Relaxed surfaces of CaVO3 (Pnma)

Miller indices refer to the conventional cell with roughly a = 5.4 Å, b = 7.6 Å, c = 5.3 Å. A slab's termination, or an adsorbate's site, needn't be the most stable one. Unless it was free, the lattice is the bulk crystal's, which may come from another functional.

A (120) slab (12 Ca, 36 O and 12 V atoms), relaxed in r2SCAN+U:
60
Lattice="5.2959 0 0 0 13.0866 0 0 0 24.1119" pbc="T T F"
O 5.112 0.854 5.807
O 0.434 7.517 5.929
V 5.224 2.007 7.01
O 3.072 5.279 6.991
Ca 0 11.969 6.957
Ca 0.071 5.536 7.05
V 5.228 8.596 7.108
O 3.893 9.778 7.132
O 2.316 12 7.173
O 1.042 3.413 7.371
O 3.689 2.626 7.769
O 1.237 9.533 7.967
V 2.644 4.21 8.225
V 2.652 10.766 8.342
O 0.339 0.885 8.429
O 4.835 7.381 8.423
Ca 2.61 0.767 8.648
Ca 2.573 7.556 8.697
O 4.199 11.824 9.009
O 1.483 5.551 9.09
O 4.19 4.962 9.373
O 1.508 11.688 9.668
Ca 5.255 2.948 9.918
O 3.08 9.52 9.929
O 2.276 3.084 9.961
V 5.294 6.27 10.068
V 0.003 12.792 10.105
Ca 0.062 9.807 10.238
O 3.798 0.889 10.623
O 1.047 7.734 10.646
O 1.15 0.869 10.988
O 3.695 7.111 10.963
Ca 2.71 5.038 11.372
V 2.651 2.053 11.505
V 2.646 8.574 11.541
O 0.433 5.325 11.68
O 4.924 11.76 11.65
Ca 2.607 11.896 11.692
O 4.155 3.156 11.943
O 1.542 9.882 12.237
O 4.131 9.294 12.519
O 1.551 3.021 12.602
Ca 5.222 7.29 12.912
Ca 5.257 0.99 12.963
O 2.987 0.873 13.182
O 2.188 7.462 13.186
V 0.006 4.079 13.268
V 5.291 10.634 13.385
O 3.888 5.313 13.643
O 1.04 12.218 13.843
O 3.69 11.431 14.238
O 4.963 2.846 14.438
O 1.248 5.066 14.478
V 2.582 6.249 14.502
Ca 2.717 9.309 14.557
O 0.423 9.563 14.618
V 2.576 12.837 14.6
Ca 2.648 2.875 14.653
O 3.082 7.329 15.68
O 2.464 0.904 15.804

A (120) slab with H added as an adsorbate (12 Ca, 1 H, 36 O and 12 V atoms, net moment 1 μB), relaxed in r2SCAN+U with the first 19 atoms held:
61
Lattice="5.2959 0 0 0 13.0866 0 0 0 24.1119" pbc="T T F"
O 5.112 0.854 5.807
O 0.434 7.517 5.929
V 5.224 2.007 7.01
O 3.072 5.279 6.991
Ca 0 11.969 6.957
Ca 0.071 5.536 7.05
V 5.228 8.596 7.108
O 3.893 9.778 7.132
O 2.316 12 7.173
O 1.042 3.413 7.371
O 3.689 2.626 7.769
O 1.237 9.533 7.967
V 2.644 4.21 8.225
V 2.652 10.766 8.342
O 0.339 0.885 8.429
O 4.835 7.381 8.423
Ca 2.61 0.767 8.648
Ca 2.573 7.556 8.697
O 4.199 11.824 9.009
O 1.484 5.554 9.087
O 4.19 4.962 9.374
O 1.503 11.684 9.66
Ca 5.254 2.956 9.947
O 3.071 9.521 9.929
O 2.277 3.093 9.957
V 0.004 6.257 10.068
V 0.009 12.797 10.094
Ca 0.064 9.805 10.236
O 3.82 0.911 10.621
O 1.045 7.731 10.666
O 1.17 0.856 10.97
O 3.694 7.109 10.965
Ca 2.715 5.047 11.388
V 2.648 2.054 11.496
V 2.658 8.551 11.555
O 0.446 5.32 11.675
O 4.933 11.783 11.654
Ca 2.616 11.88 11.667
O 4.109 3.192 11.972
O 1.541 9.894 12.25
O 4.143 9.327 12.472
O 1.497 2.971 12.574
Ca 5.254 0.959 12.945
Ca 5.282 7.333 12.878
O 2.977 0.869 13.175
O 2.246 7.513 13.247
V 0.023 4.061 13.301
V 5.29 10.632 13.367
O 4.02 5.388 13.714
O 1.044 12.195 13.868
O 3.702 11.455 14.224
O 4.942 2.815 14.442
O 1.356 4.922 14.464
Ca 2.669 9.391 14.485
Ca 2.638 2.83 14.613
V 2.63 6.189 14.561
O 0.365 9.54 14.61
V 2.578 12.838 14.594
O 2.468 0.891 15.814
O 2.972 7.582 15.868
H 3.406 7.402 16.704

A (120) slab with H added as an adsorbate (12 Ca, 1 H, 36 O and 12 V atoms, net moment 1 μB), relaxed in r2SCAN+U with the first 19 atoms held:
61
Lattice="5.2959 0 0 0 13.0866 0 0 0 24.1119" pbc="T T F"
O 5.112 0.854 5.807
O 0.434 7.517 5.929
V 5.224 2.007 7.01
O 3.072 5.279 6.991
Ca 0 11.969 6.957
Ca 0.071 5.536 7.05
V 5.228 8.596 7.108
O 3.893 9.778 7.132
O 2.316 12 7.173
O 1.042 3.413 7.371
O 3.689 2.626 7.769
O 1.237 9.533 7.967
V 2.644 4.21 8.225
V 2.652 10.766 8.342
O 0.339 0.885 8.429
O 4.835 7.381 8.423
Ca 2.61 0.767 8.648
Ca 2.573 7.556 8.697
O 4.199 11.824 9.009
O 1.485 5.55 9.101
O 4.193 4.959 9.371
O 1.511 11.693 9.675
Ca 5.257 2.947 9.918
O 2.283 3.071 9.946
O 3.077 9.52 9.919
V 5.281 6.282 10.066
V 0.004 12.792 10.106
Ca 0.058 9.815 10.245
O 3.792 0.876 10.64
O 1.037 7.743 10.642
O 3.681 7.109 10.948
O 1.144 0.871 11
Ca 2.688 5.035 11.346
V 2.646 2.046 11.516
V 2.639 8.581 11.527
O 0.404 5.353 11.696
O 4.93 11.764 11.659
Ca 2.608 11.916 11.712
O 4.156 3.151 11.949
O 1.55 9.889 12.247
O 1.546 3.089 12.543
O 4.136 9.288 12.484
Ca 5.211 7.298 12.92
Ca 5.227 0.996 12.96
O 2.946 0.953 13.241
O 2.192 7.454 13.168
V 0.003 4.091 13.25
V 5.26 10.633 13.39
O 3.831 5.249 13.67
O 0.961 12.221 13.926
O 3.642 11.383 14.186
O 5.03 2.842 14.43
Ca 2.699 2.972 14.538
O 1.193 5.122 14.486
V 2.556 6.255 14.499
Ca 2.681 9.297 14.517
O 0.386 9.525 14.605
V 2.533 12.781 14.638
O 3.061 7.335 15.678
O 2.51 1.137 15.935
H 2.211 1.006 16.837

A (120) slab with H added as an adsorbate (12 Ca, 1 H, 36 O and 12 V atoms, net moment 1 μB), relaxed in r2SCAN+U with the first 19 atoms held:
61
Lattice="5.2959 0 0 0 13.0866 0 0 0 24.1119" pbc="T T F"
O 5.112 0.854 5.807
O 0.434 7.517 5.929
V 5.224 2.007 7.01
O 3.072 5.279 6.991
Ca 0 11.969 6.957
Ca 0.071 5.536 7.05
V 5.228 8.596 7.108
O 3.893 9.778 7.132
O 2.316 12 7.173
O 1.042 3.413 7.371
O 3.689 2.626 7.769
O 1.237 9.533 7.967
V 2.644 4.21 8.225
V 2.652 10.766 8.342
O 0.339 0.885 8.429
O 4.835 7.381 8.423
Ca 2.61 0.767 8.648
Ca 2.573 7.556 8.697
O 4.199 11.824 9.009
O 1.487 5.547 9.09
O 4.192 4.956 9.371
O 1.501 11.688 9.666
Ca 5.251 2.957 9.928
O 3.084 9.528 9.928
O 2.271 3.083 9.97
V 5.295 6.272 10.071
V 5.292 12.809 10.093
Ca 0.069 9.799 10.226
O 3.794 0.898 10.611
O 1.056 7.727 10.638
O 1.145 0.862 10.996
O 3.712 7.103 10.959
Ca 2.713 5.042 11.375
V 2.65 2.049 11.512
V 2.656 8.566 11.542
O 4.893 11.781 11.649
O 0.432 5.311 11.686
Ca 2.589 11.902 11.68
O 4.151 3.152 11.955
O 1.554 9.862 12.271
O 4.145 9.289 12.525
O 1.55 3.001 12.618
Ca 5.227 7.276 12.925
Ca 5.264 0.987 12.989
O 2.989 0.837 13.176
O 2.199 7.428 13.171
V 0.009 4.075 13.277
V 5.273 10.703 13.274
O 3.903 5.313 13.665
O 1.04 12.191 13.889
O 4.961 2.843 14.448
O 3.676 11.417 14.395
O 1.26 5.059 14.487
V 2.591 6.248 14.514
Ca 2.696 9.312 14.49
V 2.588 12.826 14.622
Ca 2.649 2.868 14.67
O 0.404 9.394 14.765
H 0.067 9.59 15.645
O 3.081 7.355 15.676
O 2.444 0.916 15.814

A (120) slab with H added as an adsorbate (12 Ca, 1 H, 36 O and 12 V atoms, net moment 1 μB), relaxed in r2SCAN+U with the first 19 atoms held:
61
Lattice="5.2959 0 0 0 13.0866 0 0 0 24.1119" pbc="T T F"
O 5.112 0.854 5.807
O 0.434 7.517 5.929
V 5.224 2.007 7.01
O 3.072 5.279 6.991
Ca 0 11.969 6.957
Ca 0.071 5.536 7.05
V 5.228 8.596 7.108
O 3.893 9.778 7.132
O 2.316 12 7.173
O 1.042 3.413 7.371
O 3.689 2.626 7.769
O 1.237 9.533 7.967
V 2.644 4.21 8.225
V 2.652 10.766 8.342
O 0.339 0.885 8.429
O 4.835 7.381 8.423
Ca 2.61 0.767 8.648
Ca 2.573 7.556 8.697
O 4.199 11.824 9.009
O 1.492 5.555 9.096
O 4.201 4.957 9.371
O 1.507 11.687 9.67
Ca 5.246 2.93 9.923
O 3.091 9.521 9.928
O 2.271 3.085 9.966
V 0.001 6.267 10.076
V 5.289 12.82 10.108
Ca 0.073 9.824 10.207
O 3.797 0.89 10.607
O 1.046 7.762 10.63
O 1.142 0.859 11.023
O 3.685 7.096 10.974
Ca 2.702 5.004 11.323
V 2.656 2.047 11.545
V 2.66 8.588 11.503
O 0.443 5.381 11.69
O 4.892 11.762 11.655
Ca 2.591 11.929 11.676
O 4.179 3.163 11.959
O 1.555 9.846 12.286
O 4.127 9.284 12.525
O 1.59 3.01 12.647
Ca 5.228 7.318 12.884
Ca 5.285 1.01 13.062
O 2.999 0.802 13.198
O 2.204 7.395 13.192
V 0.048 4.051 13.266
V 5.277 10.697 13.274
O 3.901 5.366 13.768
O 1.056 12.147 13.917
V 2.585 6.243 14.447
O 3.698 11.375 14.438
O 4.947 2.786 14.506
Ca 2.694 9.315 14.492
O 1.292 5.111 14.563
V 2.608 12.786 14.641
Ca 2.701 2.813 14.741
O 0.385 9.302 14.734
H 0.074 9.471 15.629
O 3 7.269 15.691
O 2.469 0.841 15.856

A (120) slab with H added as an adsorbate (12 Ca, 1 H, 36 O and 12 V atoms, net moment 1 μB), relaxed in r2SCAN+U with the first 19 atoms held:
61
Lattice="5.2959 0 0 0 13.0866 0 0 0 24.1119" pbc="T T F"
O 5.112 0.854 5.807
O 0.434 7.517 5.929
V 5.224 2.007 7.01
O 3.072 5.279 6.991
Ca 0 11.969 6.957
Ca 0.071 5.536 7.05
V 5.228 8.596 7.108
O 3.893 9.778 7.132
O 2.316 12 7.173
O 1.042 3.413 7.371
O 3.689 2.626 7.769
O 1.237 9.533 7.967
V 2.644 4.21 8.225
V 2.652 10.766 8.342
O 0.339 0.885 8.429
O 4.835 7.381 8.423
Ca 2.61 0.767 8.648
Ca 2.573 7.556 8.697
O 4.199 11.824 9.009
O 1.488 5.558 9.088
O 4.197 4.958 9.375
O 1.507 11.68 9.667
O 3.078 9.519 9.937
Ca 5.237 2.944 9.962
O 2.273 3.094 9.972
V 0.007 6.279 10.061
V 0.003 12.802 10.104
Ca 0.06 9.824 10.231
O 3.838 0.92 10.613
O 1.047 7.758 10.632
O 1.178 0.845 10.978
O 3.699 7.114 10.966
Ca 2.735 5.034 11.352
V 2.64 2.041 11.511
V 2.638 8.574 11.534
O 0.466 5.368 11.667
O 4.921 11.768 11.666
Ca 2.601 11.878 11.691
O 4.119 3.164 12.053
O 1.522 9.862 12.253
O 4.102 9.317 12.518
O 1.496 2.993 12.598
Ca 5.259 0.987 12.949
Ca 5.236 7.362 12.89
O 2.984 0.846 13.166
V 0.106 4.18 13.219
O 2.204 7.409 13.204
V 5.261 10.645 13.396
O 4.028 5.387 13.778
O 1.017 12.214 13.879
O 3.668 11.433 14.259
Ca 2.724 2.882 14.544
V 2.63 6.232 14.541
O 5.015 2.695 14.634
O 1.436 4.932 14.636
Ca 2.685 9.305 14.559
O 0.39 9.536 14.605
V 2.554 12.85 14.608
H 0.055 2.815 15.527
O 3.04 7.349 15.717
O 2.437 0.954 15.782

A (120) slab with H added as an adsorbate (12 Ca, 1 H, 36 O and 12 V atoms, net moment 1 μB), relaxed in r2SCAN+U with the first 19 atoms held:
61
Lattice="5.2959 0 0 0 13.0866 0 0 0 24.1119" pbc="T T F"
O 5.112 0.854 5.807
O 0.434 7.517 5.929
V 5.224 2.007 7.01
O 3.072 5.279 6.991
Ca 0 11.969 6.957
Ca 0.071 5.536 7.05
V 5.228 8.596 7.108
O 3.893 9.778 7.132
O 2.316 12 7.173
O 1.042 3.413 7.371
O 3.689 2.626 7.769
O 1.237 9.533 7.967
V 2.644 4.21 8.225
V 2.652 10.766 8.342
O 0.339 0.885 8.429
O 4.835 7.381 8.423
Ca 2.61 0.767 8.648
Ca 2.573 7.556 8.697
O 4.199 11.824 9.009
O 1.488 5.576 9.092
O 4.201 4.96 9.379
O 1.522 11.66 9.673
O 3.095 9.502 9.935
Ca 5.229 2.937 9.987
O 2.272 3.118 9.968
V 5.292 6.282 10.061
V 0.002 12.833 10.111
Ca 0.073 9.863 10.203
O 3.883 0.944 10.614
O 1.037 7.786 10.631
O 1.194 0.829 10.983
O 3.673 7.112 10.988
Ca 2.681 5.028 11.297
V 2.628 2.039 11.526
V 2.647 8.609 11.493
O 0.445 5.42 11.677
O 4.921 11.762 11.695
Ca 2.601 11.91 11.678
O 4.083 3.27 12.178
O 1.52 9.852 12.262
O 4.074 9.332 12.518
O 1.456 3.018 12.643
Ca 5.259 7.426 12.832
Ca 5.26 1 12.958
O 2.982 0.84 13.188
V 0.102 4.17 13.242
O 2.223 7.378 13.25
V 5.235 10.67 13.387
O 0.998 12.218 13.917
O 4.129 5.548 13.955
O 3.649 11.425 14.281
Ca 2.719 2.848 14.546
V 2.663 6.264 14.525
O 1.512 4.976 14.631
Ca 2.647 9.341 14.551
O 0.361 9.52 14.579
V 2.542 12.847 14.627
O 5.01 2.684 14.697
H 0.015 2.724 15.609
O 2.438 0.944 15.808
O 2.895 7.31 15.783

A (120) slab with H added as an adsorbate (12 Ca, 1 H, 36 O and 12 V atoms, net moment 1 μB), relaxed in r2SCAN+U with the first 19 atoms held:
61
Lattice="5.2959 0 0 0 13.0866 0 0 0 24.1119" pbc="T T F"
O 5.112 0.854 5.807
O 0.434 7.517 5.929
V 5.224 2.007 7.01
O 3.072 5.279 6.991
Ca 0 11.969 6.957
Ca 0.071 5.536 7.05
V 5.228 8.596 7.108
O 3.893 9.778 7.132
O 2.316 12 7.173
O 1.042 3.413 7.371
O 3.689 2.626 7.769
O 1.237 9.533 7.967
V 2.644 4.21 8.225
V 2.652 10.766 8.342
O 0.339 0.885 8.429
O 4.835 7.381 8.423
Ca 2.61 0.767 8.648
Ca 2.573 7.556 8.697
O 4.199 11.824 9.009
O 1.488 5.573 9.095
O 4.201 4.961 9.378
O 1.521 11.656 9.672
O 3.095 9.503 9.934
Ca 5.23 2.942 9.996
O 2.272 3.116 9.967
V 5.291 6.281 10.062
V 0.004 12.832 10.109
Ca 0.074 9.859 10.202
O 3.895 0.954 10.618
O 1.04 7.781 10.63
O 1.204 0.82 10.981
O 3.675 7.113 10.982
Ca 2.673 5.031 11.291
V 2.626 2.037 11.527
V 2.653 8.606 11.492
O 0.439 5.418 11.679
O 4.925 11.762 11.695
Ca 2.603 11.9 11.676
O 4.057 3.289 12.205
O 1.518 9.842 12.263
O 4.072 9.337 12.511
O 1.431 3.004 12.631
Ca 5.275 7.44 12.835
Ca 5.26 0.992 12.956
O 2.979 0.834 13.187
V 0.099 4.173 13.248
O 2.243 7.367 13.248
V 5.233 10.665 13.387
O 0.998 12.206 13.923
O 4.19 5.588 14.001
O 3.652 11.418 14.282
Ca 2.722 2.833 14.536
V 2.69 6.262 14.532
O 1.563 4.952 14.621
Ca 2.642 9.335 14.55
O 0.355 9.503 14.572
V 2.542 12.839 14.628
O 5.014 2.681 14.7
H 0.015 2.732 15.613
O 2.446 0.932 15.809
O 2.872 7.314 15.795

A (120) slab (12 Ca, 36 O and 12 V atoms), relaxed in r2SCAN+U with the first 19 atoms held:
60
Lattice="5.2959 0 0 0 13.0866 0 0 0 24.1119" pbc="T T F"
O 5.112 0.854 5.807
O 0.434 7.517 5.929
V 5.224 2.007 7.01
O 3.072 5.279 6.991
Ca 0 11.969 6.957
Ca 0.071 5.536 7.05
V 5.228 8.596 7.108
O 3.893 9.778 7.132
O 2.316 12 7.173
O 1.042 3.413 7.371
O 3.689 2.626 7.769
O 1.237 9.533 7.967
V 2.644 4.21 8.225
V 2.652 10.766 8.342
O 0.339 0.885 8.429
O 4.835 7.381 8.423
Ca 2.61 0.767 8.648
Ca 2.573 7.556 8.697
O 4.199 11.824 9.009
O 1.482 5.599 9.093
O 4.206 4.976 9.385
O 1.522 11.683 9.675
Ca 5.233 2.911 9.901
O 2.25 3.145 9.913
O 3.086 9.512 9.928
V 5.285 6.284 10.064
V 5.293 12.818 10.105
Ca 0.065 9.859 10.214
O 3.862 0.915 10.58
O 1.016 7.783 10.645
O 1.184 0.861 11.026
O 3.648 7.119 10.991
Ca 2.667 5 11.292
V 2.631 8.621 11.496
V 2.641 2.043 11.55
O 0.425 5.405 11.733
O 4.915 11.768 11.684
Ca 2.596 11.936 11.699
O 4.167 3.199 11.977
O 1.514 9.883 12.244
O 4.069 9.336 12.521
O 1.519 3.098 12.677
Ca 5.211 7.404 12.843
Ca 5.238 1.022 12.973
O 2.986 0.878 13.241
V 0.033 4.073 13.234
O 2.16 7.452 13.236
V 5.241 10.676 13.382
O 3.957 5.495 13.722
O 1 12.235 13.89
O 3.65 11.43 14.274
V 2.597 6.275 14.439
O 4.882 2.975 14.497
O 1.378 5.075 14.602
Ca 2.663 9.347 14.563
O 0.377 9.544 14.584
V 2.54 12.845 14.638
Ca 2.605 2.866 14.733
O 2.987 7.27 15.705
O 2.409 0.896 15.857
